Relaxed structures from a DFT study of these cases:
- a 2-atom Co cluster on graphene
- a single Co adatom on graphene
- a 3-atom Co cluster on graphene
- a 4-atom Co cluster on graphene
- a 5-atom Co cluster on graphene
- a 6-atom Co cluster on graphene

They can include metastable forms and reference structures, such as a clean host or a free molecule. Learned potentials proposed many of the starting structures, and made any amorphous part.

A slab (C50Co4, net moment 6 μB), relaxed in rev-vdW-DF2:
54
Lattice="12.3195 0 0 6.1598 10.669 0 0 0 18.5679" pbc="T T F"
C 6.15 2.128 1.792
C 3.676 0.7 1.895
C 6.142 0.702 1.89
C 3.675 2.125 1.913
C 4.912 2.835 1.899
C 7.407 2.851 1.888
C 9.871 4.277 1.945
C 8.612 10.662 1.949
C 11.069 10.655 1.902
C 1.226 0.71 1.986
C 11.092 0.711 2.048
C 8.646 2.142 1.97
C 11.096 2.136 2.007
C 13.549 2.133 1.99
C 2.454 2.845 1.98
C 12.322 2.847 2
C 9.876 2.855 1.968
C 7.41 4.281 1.972
C 12.324 4.269 1.995
C 14.779 4.269 2.028
C 8.641 4.991 1.964
C 11.096 4.984 1.972
C 13.551 4.98 2.029
C 8.629 6.408 1.999
C 11.091 6.404 1.99
C 7.394 7.116 2.042
C 9.859 7.114 1.99
C 12.32 7.112 2.025
C 7.391 8.536 2.03
C 9.853 8.533 1.98
C 12.317 8.53 2.022
C 8.619 9.242 1.98
C 11.082 9.238 1.969
C 6.16 10.668 2.034
C 8.635 0.709 2.078
C 4.919 4.267 2.065
C 3.684 4.984 2.075
C 6.163 4.989 2.077
C 6.162 6.416 2.084
C 13.551 6.401 2.055
C 16.012 6.403 2.103
C 4.928 7.117 2.104
C 14.782 7.112 2.094
C 4.929 8.536 2.096
C 14.784 8.532 2.104
C 6.16 9.246 2.058
C 13.549 9.234 2.074
C 16.019 9.245 2.104
C 13.546 10.664 2.059
C 16.028 10.664 2.087
Co 5.584 1.83 3.688
Co 7.627 2.866 3.928
Co 7.602 0.676 4.036
Co 5.81 4.138 3.994

A slab (C50Co4, net moment 6 μB), relaxed in PBEsol:
54
Lattice="12.294 0 0 6.147 10.6469 0 0 0 18.5294" pbc="T T F"
C 15.972 9.222 1.707
C 9.829 0.011 1.83
C 4.92 8.509 1.772
C 14.734 8.512 1.828
C 4.924 7.084 1.899
C 14.743 7.09 1.941
C 6.162 9.221 1.911
C 13.501 9.231 1.902
C 0.009 0.006 2.031
C 4.915 0.001 2.028
C 6.141 0.712 2.022
C 8.596 0.717 1.983
C 11.06 0.722 1.998
C 8.603 2.143 2.037
C 11.064 2.141 2.048
C 9.834 2.849 2.037
C 7.379 4.261 2.046
C 9.836 4.263 2.042
C 6.151 4.968 2.03
C 8.608 4.969 2.03
C 11.066 4.97 2.048
C 3.686 6.378 1.973
C 6.16 6.379 1.967
C 8.611 6.386 2.005
C 11.064 6.387 2.022
C 13.511 6.381 2.018
C 7.386 7.091 1.965
C 9.837 7.097 2.009
C 12.29 7.095 1.996
C 7.394 8.51 1.967
C 9.837 8.517 2.014
C 12.287 8.518 1.963
C 8.614 9.227 2.015
C 11.062 9.229 2.005
C 13.508 10.645 1.96
C 2.466 0.004 2.051
C 1.244 0.717 2.077
C 3.69 0.712 2.062
C 1.234 2.131 2.1
C 3.69 2.131 2.087
C 6.146 2.131 2.056
C 2.462 2.84 2.102
C 4.92 2.839 2.077
C 7.376 2.844 2.057
C 12.294 2.841 2.086
C 2.46 4.258 2.087
C 4.919 4.257 2.062
C 12.293 4.259 2.077
C 3.689 4.958 2.06
C 13.522 4.967 2.071
Co 16.071 8.142 3.46
Co 5.666 9.654 3.816
Co 15.82 10.55 3.788
Co 16.469 9.118 5.35

A slab (C50Co4, net moment 6 μB), relaxed in rev-vdW-DF2:
54
Lattice="12.3195 0 0 6.1598 10.669 0 0 0 18.5679" pbc="T T F"
C 4.927 8.523 1.798
C 16.006 9.239 1.778
C 9.845 0.009 1.879
C 4.932 7.096 1.901
C 14.768 8.531 1.888
C 6.173 9.239 1.913
C 13.537 9.252 1.941
C 2.473 0.004 2.044
C 4.928 0.001 2.021
C 7.38 0.001 1.956
C 3.699 0.714 2.047
C 6.156 0.714 2.004
C 8.611 0.721 1.959
C 11.079 0.722 2.043
C 6.159 2.136 2.026
C 8.619 2.144 2.012
C 4.929 2.845 2.048
C 7.39 2.849 2.027
C 9.855 2.857 2.032
C 4.928 4.265 2.035
C 7.394 4.27 2.025
C 9.856 4.273 2.04
C 3.695 4.969 2.041
C 6.162 4.976 2.008
C 8.625 4.98 2.022
C 3.693 6.39 1.973
C 6.17 6.391 1.956
C 8.628 6.399 2.006
C 11.088 6.403 2.04
C 13.543 6.397 2.038
C 7.399 7.104 1.966
C 9.858 7.113 2.021
C 12.318 7.113 2.026
C 14.776 7.105 1.972
C 7.407 8.527 1.974
C 9.859 8.535 2.023
C 12.316 8.537 1.996
C 8.634 9.247 2.018
C 11.088 9.249 2.017
C 1.246 0.717 2.077
C 1.235 2.135 2.099
C 3.697 2.135 2.066
C 11.086 2.15 2.062
C 2.465 2.845 2.089
C 12.318 2.849 2.095
C 2.463 4.266 2.078
C 12.318 4.269 2.085
C 11.088 4.982 2.058
C 13.55 4.978 2.077
C 6.171 10.668 2.06
Co 16.218 8.292 3.601
Co 10.087 0.088 3.87
Co 5.993 9.585 3.897
Co 16.754 9.293 5.454

A slab (C50Co5, net moment 10 μB), relaxed in r2SCAN+rVV10:
55
Lattice="12.2745 0 0 6.1372 10.63 0 0 0 18.5" pbc="T T F"
C 1.229 0.707 1.948
C 3.681 0.71 1.949
C 1.233 2.123 1.915
C 3.68 2.124 1.915
C 2.455 2.831 1.9
C 4.901 2.829 1.929
C 12.284 2.827 1.93
C 2.457 4.249 1.907
C 4.895 4.246 1.921
C 12.296 4.24 1.949
C 3.673 4.958 1.92
C 13.507 4.956 1.937
C 0.005 0 1.981
C 2.457 0.005 1.962
C 4.91 0.006 1.984
C 7.366 0.002 2.026
C 9.823 0 2.017
C 6.134 0.707 2.003
C 8.593 0.701 2.032
C 11.05 0.703 1.988
C 6.127 2.12 1.992
C 8.597 2.113 2.039
C 11.057 2.115 1.972
C 7.357 2.82 2.037
C 9.826 2.81 2.006
C 7.354 4.244 2.009
C 9.835 4.238 2.026
C 11.066 4.947 2.04
C 6.113 4.955 1.98
C 13.509 6.378 1.982
C 15.949 6.38 1.964
C 4.887 7.097 2.008
C 12.29 7.097 2.026
C 14.725 7.089 1.984
C 9.823 8.528 2.04
C 12.281 8.514 2.031
C 14.731 8.507 2.013
C 17.18 8.51 2.022
C 6.136 9.217 2.02
C 8.59 9.222 2.018
C 11.047 9.223 2.016
C 13.504 9.218 2.025
C 15.954 9.214 2.016
C 8.588 4.952 2.066
C 6.12 6.384 2.057
C 8.592 6.386 2.134
C 11.061 6.385 2.062
C 7.353 7.102 2.134
C 9.829 7.107 2.11
C 7.363 8.521 2.058
Co 10.089 4.42 4.045
Co 7.705 4.053 4.071
Co 6.26 5.952 4.097
Co 10.905 6.594 4.107
Co 8.567 6.232 4.16

A slab (C50Co5, net moment 10 μB), relaxed in r2SCAN+rVV10:
55
Lattice="12.2745 0 0 6.1372 10.63 0 0 0 18.5" pbc="T T F"
C 4.912 0.025 1.935
C 3.682 0.722 1.922
C 6.136 0.715 1.929
C 3.683 2.134 1.913
C 6.137 2.129 1.902
C 4.907 2.836 1.897
C 7.358 2.829 1.916
C 7.354 4.243 1.911
C 4.907 4.25 1.917
C 6.127 4.955 1.923
C 0.001 0.002 2.031
C 2.451 0.017 1.97
C 7.37 0.007 1.98
C 1.223 0.714 1.997
C 8.594 0.705 1.989
C 11.047 0.704 2.032
C 1.229 2.13 1.991
C 8.59 2.119 1.966
C 11.05 2.118 2.034
C 2.454 2.836 1.953
C 9.818 2.811 2.011
C 12.277 2.831 2.033
C 2.458 4.25 1.972
C 8.575 4.945 1.96
C 3.681 4.957 1.956
C 13.508 4.954 2.028
C 3.686 6.372 1.995
C 6.126 6.37 1.991
C 8.58 6.375 1.983
C 13.522 6.369 2.048
C 4.905 7.082 2.011
C 7.348 7.086 2.03
C 9.812 7.089 2.038
C 14.736 7.08 2.026
C 4.911 8.502 2.039
C 7.357 8.515 2.041
C 9.815 8.527 2.001
C 14.741 8.503 2.039
C 6.13 9.216 2.044
C 8.575 9.233 1.998
C 11.046 9.236 2.024
C 13.521 9.222 2.026
C 15.963 9.21 2.038
C 15.96 10.628 2.026
C 9.814 4.235 2.051
C 12.287 4.242 2.067
C 11.053 4.943 2.131
C 11.054 6.373 2.118
C 12.295 7.087 2.113
C 12.289 8.514 2.055
Co 8.521 6.799 4.02
Co 10.037 8.662 4.012
Co 9.447 4.606 4.086
Co 10.868 6.451 4.133
Co 12.337 8.316 4.095

A slab (C50Co5, net moment 10 μB), relaxed in r2SCAN+rVV10:
55
Lattice="12.2745 0 0 6.1372 10.63 0 0 0 18.5" pbc="T T F"
C 6.141 0.695 1.942
C 3.668 2.123 1.944
C 6.142 2.124 1.866
C 4.905 2.838 1.863
C 7.378 2.837 1.936
C 4.905 4.263 1.935
C 12.271 -0.001 2.031
C 1.222 0.707 2.023
C 3.671 0.7 1.979
C 8.597 0.706 1.982
C 11.047 0.709 2.022
C 8.607 2.122 1.977
C 11.05 2.126 2.019
C 13.499 2.126 2.01
C 2.444 2.837 1.979
C 9.822 2.833 2.007
C 12.273 2.835 2.02
C 7.376 4.262 1.967
C 9.824 4.255 2.015
C 12.274 4.253 2.021
C 14.726 4.256 1.983
C 3.671 4.969 1.978
C 6.141 4.973 1.969
C 8.607 4.969 2.01
C 11.05 4.961 2.027
C 13.499 4.962 2.012
C 6.137 6.393 2.014
C 8.595 6.38 2.027
C 11.048 6.378 2.032
C 13.502 6.378 2.022
C 15.954 6.379 2.01
C 4.91 7.09 2.02
C 7.364 7.089 2.029
C 9.821 7.086 2.035
C 12.275 7.085 2.029
C 14.728 7.087 2.021
C 7.363 8.504 2.037
C 9.819 8.501 2.031
C 12.275 8.5 2.021
C 14.731 8.503 2.021
C 17.183 8.505 2.03
C 6.136 9.213 2.035
C 8.588 9.21 2.031
C 11.047 9.198 2.018
C 13.505 9.211 2.01
C 15.957 9.212 2.022
C 8.578 10.622 2.02
C 11.046 10.618 1.977
C 13.511 10.623 1.978
C 15.959 10.628 2.011
Co 6.127 3.508 3.625
Co 4.888 1.369 3.734
Co 6.453 1.955 5.413
Co 4.505 3.074 5.371
Co 6.524 4.302 5.687

A slab (C50Co5, net moment 9.7 μB), relaxed in r2SCAN+rVV10:
55
Lattice="12.2745 0 0 6.1372 10.63 0 0 0 18.5" pbc="T T F"
C 7.37 4.247 1.908
C 9.816 4.249 1.913
C 6.15 4.953 1.914
C 8.593 4.957 1.89
C 11.038 4.955 1.922
C 6.159 6.366 1.923
C 8.593 6.375 1.891
C 11.031 6.372 1.909
C 7.371 7.083 1.916
C 9.812 7.085 1.907
C 0.004 0.009 2.038
C 2.454 0.003 2.021
C 4.904 0.006 2.033
C 1.229 0.715 2.037
C 3.679 0.711 2.031
C 6.136 0.713 2.036
C 8.592 0.718 2.037
C 11.046 0.719 2.029
C 3.684 2.125 2.036
C 6.14 2.125 1.994
C 8.592 2.13 1.976
C 11.044 2.131 1.997
C 13.501 2.127 2.044
C 4.913 2.829 2.001
C 7.366 2.833 1.954
C 9.818 2.835 1.957
C 12.27 2.834 2.015
C 4.922 4.24 1.971
C 12.26 4.244 1.994
C 3.692 4.938 2.005
C 13.494 4.948 2.041
C 3.698 6.365 1.992
C 13.492 6.369 1.993
C 4.931 7.075 2.01
C 12.252 7.082 1.969
C 14.729 7.081 2.043
C 4.925 8.51 2.047
C 7.372 8.504 1.968
C 9.811 8.506 1.957
C 12.256 8.509 2.049
C 6.155 9.225 2.016
C 8.59 9.216 1.98
C 11.026 9.224 2.007
C 7.361 0.015 2.074
C 9.822 0.021 2.058
C 2.456 2.828 2.053
C 2.459 4.239 2.053
C 14.728 8.512 2.13
C 13.49 9.229 2.137
C 15.968 9.231 2.125
Co 13.788 6.086 4.026
Co 3.869 6.408 4.002
Co 12.409 8.022 4.073
Co 14.726 8.287 4.147
Co 17.081 8.548 4.091

A slab (C50Co5, net moment 9.7 μB), relaxed in r2SCAN+rVV10:
55
Lattice="12.2745 0 0 6.1372 10.63 0 0 0 18.5" pbc="T T F"
C 1.228 0.707 1.942
C 1.232 2.122 1.906
C 3.679 2.124 1.919
C 2.455 2.832 1.896
C 4.901 2.829 1.937
C 12.286 2.828 1.915
C 2.456 4.249 1.904
C 4.895 4.246 1.931
C 12.296 4.239 1.931
C 3.675 4.958 1.925
C 13.509 4.957 1.926
C 0.003 -0.001 1.979
C 2.454 0.004 1.961
C 4.907 0.005 1.99
C 7.363 0.001 2.041
C 9.82 -0.001 2.025
C 3.68 0.71 1.95
C 6.133 0.709 2.015
C 8.593 0.702 2.045
C 11.05 0.703 1.989
C 6.125 2.12 2.004
C 8.597 2.113 2.048
C 11.057 2.113 1.964
C 7.358 2.821 2.05
C 9.829 2.81 2.001
C 7.356 4.243 2.01
C 9.836 4.237 2.007
C 11.068 4.948 2.018
C 6.115 4.956 1.991
C 11.062 6.384 2.046
C 13.51 6.378 1.976
C 15.949 6.379 1.97
C 4.889 7.098 2.014
C 12.292 7.098 2.016
C 14.728 7.09 1.987
C 9.821 8.526 2.037
C 12.279 8.514 2.033
C 14.729 8.507 2.021
C 17.178 8.51 2.029
C 6.137 9.218 2.022
C 8.592 9.223 2.015
C 11.046 9.223 2.016
C 13.503 9.219 2.034
C 15.954 9.214 2.026
C 8.591 4.953 2.053
C 6.12 6.384 2.059
C 8.592 6.386 2.128
C 7.353 7.104 2.133
C 9.831 7.106 2.109
C 7.361 8.52 2.057
Co 10.067 4.375 4.017
Co 7.703 4.036 4.055
Co 6.294 5.952 4.086
Co 8.606 6.229 4.148
Co 10.951 6.533 4.084

A slab (C50Co5, net moment 11 μB), relaxed in r2SCAN+rVV10:
55
Lattice="12.2745 0 0 6.1372 10.63 0 0 0 18.5" pbc="T T F"
C 4.896 4.248 1.906
C 7.378 4.248 1.908
C 3.666 4.965 1.925
C 6.138 4.959 1.904
C 8.607 4.965 1.928
C 0 0.001 2.038
C 2.454 0.001 2.036
C 9.821 0.002 2.04
C 1.228 0.71 2.026
C 3.68 0.707 2.025
C 6.137 0.697 2.037
C 8.595 0.707 2.027
C 11.047 0.71 2.029
C 3.67 2.119 1.988
C 6.138 2.119 1.999
C 8.604 2.119 1.988
C 11.049 2.126 2.002
C 13.5 2.126 2
C 2.451 2.832 1.975
C 4.9 2.828 1.955
C 7.374 2.828 1.952
C 9.823 2.833 1.978
C 12.274 2.835 1.992
C 9.823 4.253 1.956
C 12.274 4.252 1.983
C 14.725 4.253 1.953
C 11.05 4.962 1.978
C 13.498 4.962 1.977
C 6.138 6.387 1.985
C 8.601 6.378 1.974
C 11.05 6.378 1.993
C 13.499 6.378 1.994
C 15.947 6.377 1.98
C 4.899 7.095 2.029
C 7.376 7.095 2.018
C 9.824 7.088 2.001
C 12.274 7.087 2.009
C 14.725 7.088 2.006
C 7.368 8.511 2.045
C 9.821 8.504 2.032
C 12.274 8.503 2.033
C 14.728 8.504 2.038
C 6.137 9.219 2.047
C 8.594 9.215 2.043
C 11.047 9.211 2.04
C 13.502 9.211 2.043
C 15.955 9.215 2.049
C 11.048 10.627 2.04
C 13.501 10.627 2.041
C 17.182 8.512 2.052
Co 6.123 3.676 3.648
Co 6.081 6.127 4.017
Co 5.037 4.622 5.521
Co 7.328 4.773 5.492
Co 6.335 2.679 5.702

A slab (C50Co5, net moment 7 μB), relaxed in PBEsol:
55
Lattice="12.294 0 0 6.147 10.6469 0 0 0 18.5294" pbc="T T F"
C 14.753 7.109 1.828
C 7.382 4.252 1.949
C 9.829 4.253 1.947
C 8.606 4.964 1.932
C 3.694 6.38 1.919
C 8.606 6.384 1.938
C 13.518 6.379 1.918
C 14.752 8.537 1.866
C 7.375 0.015 2.005
C 9.838 0.015 2.002
C 6.144 0.715 2.037
C 8.606 0.718 1.986
C 11.068 0.716 2.034
C 6.15 2.128 2.025
C 8.606 2.131 1.975
C 11.062 2.128 2.02
C 7.378 2.836 1.978
C 9.834 2.837 1.975
C 4.937 4.244 2.022
C 12.275 4.245 2.019
C 3.7 4.952 2.037
C 6.16 4.96 1.959
C 11.052 4.96 1.957
C 13.513 4.952 2.035
C 6.171 6.377 1.957
C 11.041 6.377 1.958
C 4.941 7.096 2.004
C 7.385 7.095 1.956
C 9.826 7.095 1.957
C 12.271 7.095 2.007
C 4.934 8.53 2.012
C 7.385 8.519 2.006
C 9.827 8.519 2.008
C 12.277 8.53 2.017
C 6.168 9.24 2.033
C 8.606 9.23 2.032
C 11.043 9.241 2.04
C 13.516 9.249 1.986
C 15.989 9.248 1.985
C 0.005 0.008 2.058
C 2.458 0.003 2.075
C 4.912 0.008 2.063
C 1.232 0.714 2.08
C 3.685 0.713 2.083
C 1.228 2.128 2.088
C 3.689 2.127 2.092
C 2.459 2.829 2.106
C 4.923 2.834 2.055
C 12.289 2.835 2.051
C 2.459 4.241 2.089
Co 14.746 7.976 3.782
Co 3.581 5.963 3.86
Co 13.627 5.954 3.861
Co 4.671 7.937 3.921
Co 12.526 7.919 3.917

A slab (C50Co5, net moment 7 μB), relaxed in rev-vdW-DF2:
55
Lattice="12.3195 0 0 6.1598 10.669 0 0 0 18.5679" pbc="T T F"
C 14.784 7.114 1.83
C 3.704 6.395 1.917
C 13.553 6.391 1.928
C 14.777 8.541 1.916
C 0.006 0.009 2.045
C 7.391 0.014 2.037
C 9.858 0.02 2.01
C 8.625 0.721 2
C 11.089 0.72 2.018
C 6.162 2.132 2.028
C 8.623 2.137 1.984
C 11.085 2.136 2.008
C 4.931 2.84 2.035
C 7.392 2.844 1.986
C 9.854 2.845 1.979
C 12.316 2.844 2.03
C 2.47 4.252 2.032
C 4.939 4.258 1.994
C 7.394 4.263 1.958
C 9.85 4.264 1.961
C 12.306 4.257 2.011
C 3.704 4.961 1.991
C 6.169 4.971 1.955
C 8.623 4.976 1.952
C 11.077 4.971 1.968
C 13.547 4.962 2.023
C 6.176 6.392 1.958
C 8.621 6.399 1.964
C 11.066 6.391 1.98
C 4.949 7.102 1.977
C 7.397 7.112 1.975
C 9.846 7.111 1.986
C 12.3 7.109 2.024
C 4.945 8.54 2.02
C 7.398 8.536 2.02
C 9.845 8.539 2.031
C 6.178 9.258 2.036
C 8.622 9.251 2.044
C 13.549 9.263 2.043
C 16.023 9.26 2.034
C 2.464 0.004 2.07
C 4.923 0.006 2.078
C 1.233 0.717 2.063
C 3.694 0.714 2.078
C 6.16 0.715 2.056
C 1.231 2.135 2.058
C 3.698 2.132 2.066
C 2.466 2.838 2.062
C 12.302 8.544 2.076
C 11.066 9.259 2.068
Co 13.79 6.045 3.909
Co 14.528 8.288 3.921
Co 16.04 6.521 3.96
Co 12.348 7.777 3.98
Co 16.79 8.623 3.975

A slab (C50Co5, net moment 9.1 μB), relaxed in PBEsol:
55
Lattice="12.294 0 0 6.147 10.6469 0 0 0 18.5294" pbc="T T F"
C 4.905 4.256 1.901
C 7.389 4.257 1.908
C 3.669 4.974 1.929
C 6.147 4.97 1.861
C 8.624 4.974 1.933
C 6.148 6.4 1.927
C 0 0.001 2.041
C 2.457 0 2.043
C 1.229 0.711 2.031
C 3.685 0.708 2.037
C 6.147 0.697 2.05
C 8.609 0.708 2.045
C 11.065 0.711 2.036
C 3.675 2.122 2.003
C 6.147 2.119 2.002
C 8.618 2.122 2.01
C 11.066 2.129 2.008
C 13.521 2.129 2.003
C 2.455 2.836 1.98
C 4.909 2.831 1.965
C 7.385 2.831 1.971
C 9.839 2.837 1.988
C 12.294 2.84 1.994
C 9.84 4.26 1.962
C 12.294 4.258 1.984
C 14.748 4.26 1.956
C 11.068 4.97 1.98
C 13.519 4.97 1.979
C 8.617 6.389 1.971
C 11.068 6.389 1.997
C 13.521 6.388 1.999
C 15.971 6.388 1.98
C 4.91 7.105 2.019
C 7.386 7.106 2.004
C 9.84 7.1 2.003
C 12.294 7.099 2.015
C 14.748 7.099 2.011
C 7.379 8.524 2.043
C 9.836 8.518 2.036
C 12.294 8.517 2.041
C 14.752 8.518 2.046
C 6.147 9.233 2.045
C 8.607 9.229 2.048
C 11.065 9.226 2.048
C 9.837 0.001 2.052
C 17.21 8.525 2.053
C 13.524 9.226 2.053
C 15.981 9.229 2.059
C 11.065 10.644 2.051
C 13.524 10.644 2.057
Co 6.136 3.711 3.545
Co 6.069 6.18 3.931
Co 5.014 4.774 5.343
Co 7.165 4.82 5.366
Co 6.133 2.839 5.617

A slab (C50Co5, net moment 9.1 μB), relaxed in rev-vdW-DF2:
55
Lattice="12.3195 0 0 6.1598 10.669 0 0 0 18.5679" pbc="T T F"
C 4.916 4.265 1.902
C 7.404 4.266 1.905
C 3.679 4.984 1.933
C 6.16 4.979 1.877
C 8.64 4.984 1.936
C 0 0.001 2.048
C 2.463 0.001 2.049
C 1.232 0.712 2.039
C 3.693 0.71 2.037
C 6.16 0.7 2.039
C 8.626 0.71 2.04
C 11.088 0.712 2.042
C 3.684 2.127 2
C 6.16 2.124 1.989
C 8.635 2.127 2.003
C 11.089 2.134 2.016
C 13.55 2.134 2.014
C 2.461 2.843 1.987
C 4.92 2.837 1.959
C 7.4 2.837 1.96
C 9.859 2.843 1.991
C 12.319 2.845 2.006
C 9.859 4.269 1.967
C 12.319 4.267 1.997
C 14.779 4.269 1.963
C 11.091 4.98 1.992
C 13.548 4.98 1.99
C 6.16 6.411 1.96
C 8.633 6.402 1.98
C 11.09 6.402 2.008
C 13.549 6.402 2.008
C 16.005 6.402 1.981
C 4.92 7.119 2.019
C 7.401 7.12 2.014
C 9.86 7.114 2.013
C 12.32 7.114 2.025
C 14.779 7.114 2.014
C 9.857 8.536 2.043
C 12.32 8.535 2.046
C 14.783 8.536 2.046
C 11.087 10.666 2.049
C 9.857 0.001 2.052
C 7.394 8.541 2.05
C 17.245 8.541 2.054
C 8.625 9.248 2.054
C 11.088 9.245 2.052
C 13.552 9.245 2.054
C 16.014 9.248 2.058
C 6.16 9.252 2.051
C 13.552 10.666 2.051
Co 6.152 3.718 3.598
Co 6.125 6.203 4.026
Co 5.041 4.802 5.434
Co 7.234 4.807 5.432
Co 6.145 2.813 5.66

A slab (C50Co6, net moment 13 μB), relaxed in r2SCAN+rVV10:
56
Lattice="12.2745 0 0 6.1372 10.63 0 0 0 18.5" pbc="T T F"
C 8.589 6.367 1.927
C 7.355 7.075 1.917
C 9.831 7.084 1.929
C 7.358 8.513 1.933
C 9.834 8.507 1.922
C 8.587 9.224 1.935
C 2.455 0.014 1.982
C 4.914 0.006 1.994
C 7.368 0.002 2.022
C 9.82 0.002 2.025
C 12.269 0.009 2.004
C 1.222 0.718 2.005
C 3.684 0.713 1.998
C 6.138 0.708 2.016
C 8.591 0.708 2.029
C 11.042 0.712 2.024
C 3.683 2.127 2.02
C 6.137 2.125 2.022
C 8.593 2.125 2.025
C 11.048 2.13 2.029
C 13.501 2.132 2.025
C 2.453 2.835 2.027
C 4.908 2.831 2.023
C 7.362 2.828 2.019
C 9.818 2.833 2.024
C 12.271 2.836 2.029
C 4.905 4.248 2.018
C 7.361 4.243 1.998
C 9.824 4.248 2.003
C 2.456 4.252 2.03
C 12.277 4.253 2.025
C 8.589 4.947 1.978
C 3.679 4.959 2.022
C 6.129 4.951 1.995
C 11.049 4.955 2.004
C 13.503 4.96 2.026
C 3.683 6.378 2.016
C 6.126 6.37 1.968
C 11.06 6.373 1.98
C 13.508 6.377 2.02
C 4.902 7.086 1.992
C 12.284 7.085 1.999
C 14.73 7.087 2.022
C 12.287 8.506 1.996
C 14.733 8.504 2.022
C 17.179 8.505 1.995
C 6.125 9.22 1.98
C 11.059 9.218 1.971
C 13.507 9.214 2.017
C 15.955 9.214 2.018
Co 7.795 6.591 3.984
Co 10.008 7.868 3.996
Co 7.905 8.976 4.003
Co 9.237 6.636 5.738
Co 7.216 7.805 5.835
Co 9.247 8.974 5.846

A slab (C50Co6, net moment 13 μB), relaxed in r2SCAN+rVV10:
56
Lattice="12.2745 0 0 6.1372 10.63 0 0 0 18.5" pbc="T T F"
C 2.458 0.004 1.999
C 4.911 0.001 1.988
C 7.365 0.003 1.977
C 9.816 0.008 1.973
C 12.277 0.015 2.005
C 1.23 0.713 2.006
C 3.682 0.707 1.994
C 6.135 0.707 1.98
C 8.589 0.711 1.974
C 11.045 0.716 1.99
C 1.228 2.129 2.01
C 3.683 2.125 1.997
C 6.14 2.124 1.978
C 8.595 2.128 1.979
C 11.049 2.13 1.998
C 2.455 2.831 2.01
C 4.91 2.828 1.986
C 7.365 2.83 1.976
C 9.819 2.834 1.991
C 12.275 2.835 2.011
C 2.453 4.247 2.022
C 4.91 4.242 1.99
C 7.37 4.245 1.977
C 9.824 4.251 2
C 12.277 4.253 2.018
C 3.678 4.942 2.019
C 6.141 4.945 1.977
C 8.598 4.956 1.994
C 11.047 4.96 2.013
C 13.498 4.959 2.025
C 6.146 6.366 2.004
C 8.607 6.373 2.005
C 11.049 6.377 2.013
C 13.496 6.378 2.025
C 15.945 6.371 2.032
C 4.899 7.08 2.036
C 7.375 7.084 2.01
C 9.825 7.088 2.009
C 12.271 7.088 2.013
C 14.712 7.093 2.022
C 7.378 8.512 2.009
C 9.825 8.505 2
C 12.274 8.505 1.998
C 14.721 8.51 1.989
C 17.178 8.517 2.007
C 6.14 9.222 2.015
C 8.596 9.216 1.999
C 11.046 9.213 1.995
C 13.496 9.216 1.985
C 15.945 9.224 1.976
Co 4.179 6.732 4.077
Co 6.7 6.673 4.103
Co 5.467 8.737 4.123
Co 5.395 5.985 5.826
Co 6.608 8 5.944
Co 16.538 8.028 5.93

A slab (C50Co6, net moment 12.7 μB), relaxed in r2SCAN+rVV10:
56
Lattice="12.2745 0 0 6.1372 10.63 0 0 0 18.5" pbc="T T F"
C 6.128 2.137 1.94
C 8.581 2.125 1.928
C 4.898 2.842 1.934
C 7.359 2.836 1.894
C 2.456 4.255 1.948
C 4.901 4.257 1.924
C 7.352 4.252 1.948
C 3.678 4.963 1.936
C 6.126 4.965 1.941
C 2.456 -0.001 2.02
C 1.236 0.709 2.011
C 3.677 0.709 2.002
C 6.125 0.708 2.013
C 8.589 0.706 2.022
C 11.062 0.702 2.025
C 1.234 2.132 1.985
C 3.678 2.129 1.961
C 2.457 2.839 1.96
C 9.82 2.837 2.022
C 12.294 2.845 2.002
C 12.284 4.258 1.998
C 8.587 4.971 2.038
C 11.061 4.972 2.041
C 13.507 4.965 1.969
C 6.133 6.378 1.97
C 8.591 6.396 2.04
C 11.051 6.38 2.042
C 13.503 6.379 1.983
C 15.955 6.377 1.952
C 4.908 7.082 1.967
C 7.362 7.09 2.012
C 12.276 7.087 2.017
C 14.73 7.083 1.972
C 4.909 8.495 1.994
C 7.366 8.504 2.026
C 12.274 8.501 2.03
C 14.73 8.495 1.998
C 6.141 9.205 2.019
C 8.593 9.213 2.037
C 11.044 9.21 2.046
C 13.499 9.2 2.025
C 15.959 9.193 2.013
C 6.157 10.619 2.02
C 11.031 10.624 2.023
C 13.493 10.617 2.04
C 11.065 2.127 2.058
C 9.827 4.26 2.078
C 9.82 7.092 2.057
C 9.819 8.504 2.051
C 15.963 10.614 2.072
Co 10.959 0.803 4.053
Co 6.347 1.199 4.058
Co 9.917 2.886 4.071
Co 8.303 4.586 4.06
Co 8.627 0.781 4.175
Co 7.878 2.603 5.281

A slab (C50Co6, net moment 12.7 μB), relaxed in r2SCAN+rVV10:
56
Lattice="12.2745 0 0 6.1372 10.63 0 0 0 18.5" pbc="T T F"
C 8.602 0.703 1.811
C 8.602 2.131 1.813
C 7.358 2.845 1.899
C 9.83 2.846 1.888
C 9.824 4.266 1.945
C 15.96 9.198 1.944
C 13.495 10.62 1.894
C 15.966 10.619 1.889
C 6.128 0.701 1.975
C 11.056 0.706 1.969
C 6.128 2.134 1.975
C 11.056 2.13 1.968
C 4.899 2.841 2.024
C 12.283 2.84 2.029
C 4.904 4.257 2.027
C 7.364 4.264 1.983
C 12.277 4.254 2.024
C 3.679 4.962 2.04
C 6.132 4.968 2.023
C 8.598 4.969 1.975
C 11.048 4.964 1.999
C 13.502 4.962 2.041
C 3.682 6.378 2.027
C 6.136 6.381 2.034
C 8.593 6.381 2.018
C 11.046 6.379 2.024
C 13.502 6.377 2.03
C 4.909 7.085 2.025
C 7.365 7.088 2.035
C 9.82 7.087 2.027
C 12.274 7.084 2.03
C 14.73 7.083 2.015
C 4.911 8.501 2
C 7.364 8.503 2.044
C 9.816 8.502 2.04
C 12.27 8.497 2.018
C 14.735 8.496 1.97
C 6.139 9.211 2.026
C 11.041 9.207 2.024
C 13.501 9.201 1.975
C 6.145 10.625 2.03
C 11.036 10.623 2.023
C 1.228 0.708 2.059
C 3.678 0.707 2.054
C 1.228 2.127 2.058
C 3.679 2.127 2.053
C 2.455 2.836 2.062
C 14.729 4.253 2.051
C 8.591 9.212 2.052
C 8.591 10.629 2.063
Co 9.443 1.412 3.637
Co 7.182 0.225 3.992
Co 7.215 2.638 3.996
Co 8.925 0.292 5.538
Co 8.951 2.548 5.552
Co 6.983 1.436 5.927
